Relaxed crystal structures

RbLiHPO3 (C2), relaxed in r2SCAN+rVV10:
{"group": "C2", "cell": {"a": 13.553, "b": 5.061, "c": 5.503, "beta": 90.12}, "sites": [["Li", "4c", 0.2427, 0, 0.1911], ["Rb", "4c", 0.0942, 0.0303, 0.7468], ["H", "4c", 0.0393, 0.6076, 0.2607], ["P", "4c", 0.1342, 0.4937, 0.2936], ["O", "4c", 0.12, 0.2008, 0.2368], ["O", "4c", 0.162, 0.5442, 0.5571], ["O", "4c", 0.2014, 0.6359, 0.1128]]}
